Triclinic ZnIn3PTe4 from first principles

ZnIn3PTe4 was modelled from ZnIn3AsTe4 (P1; itself a constructed crystal) by replacing As by P.

Our DFT code relaxed the cell in HSE06, with our DFT code's soft PAW datasets, plane waves to 420 eV, Gaussian smearing of 0.02 eV, and energies, forces and stresses corrected to twice the k-points along each axis by r2SCAN's change. A copy was also relaxed with r2SCAN (our DFT code) and the machine-learned potential PET-OMat-S+D3(BJ).

Computing times, on virtual CPUs of a shared Intel Xeon server
Method | k-points | One run
HSE06 (our DFT code) | 3×2×2 | 3.6 min on 1 CPU
r2SCAN (our DFT code) | 5×4×4 | 5 min on 2 CPUs
r2SCAN+D3(BJ) (our DFT code) | 5×4×4 | 3.2 min on 2 CPUs
HSEsol (VASP) | 3×2×2 | not given
PET-OMat-S+D3(BJ) | n/a | 1.3 s on 1 CPU
One run is the wall time to compute the 9-atom cell from scratch, at fixed geometry with those k-points, plus any analysis of its bands, orbitals and charges, which differs between methods. Semilocal runs correct the energies, forces and stresses of HSE06 (our DFT code) for a coarse k-mesh, and a single run's time leaves them out.

Spin-orbit coupling is left out of the properties listed below, though the crystal holds Te. The formation energy's elemental references include orthorhombic P. The HSE06 k-mesh is coarse, which can put its gap about 0.05 eV off.

The crystal is triclinic (P1). Its primitive cell in extended XYZ format, in Å:
9
Lattice="6.1609 0.0008 0.0034 3.0769 6.8476 -0.0071 3.0806 -0.0047 6.8771" pbc="T T T"
Zn 9.189 0.061 6.858
P 7.797 1.907 6.227
In 3.173 2.63 1.25
In 6.294 1.306 4.254
In 9.166 3.96 5.59
Te 1.628 0.429 2.032
Te 4.778 3.546 3.416
Te 7.538 6.089 4.733
Te 7.669 4.85 0.847

Property | HSE06 | r2SCAN | PET-OMat-S+D3(BJ)
Band gap (eV) | 1.59 | 1.22 | n/a
Formation energy (eV/atom) | −0.465 | −0.473 | −0.294
Volume per atom (Å³) | 32.23 | 32.22 | 31.15
Bulk modulus (GPa) | n/a | n/a | 34
Harmonic-mean electron mass (m_e) | n/a | 0.115 | n/a
Harmonic-mean hole mass (m_e) | n/a | 0.25 | n/a

In HSE06 the gap is direct. Local-orbital LDA in the program CP2K disagrees on the band gap, giving 0.71 eV. PBEsol in our DFT code disagrees on the band gap, giving 0.74 eV.

At 0 K, HSE06 finds no imaginary vibration at the zone centre.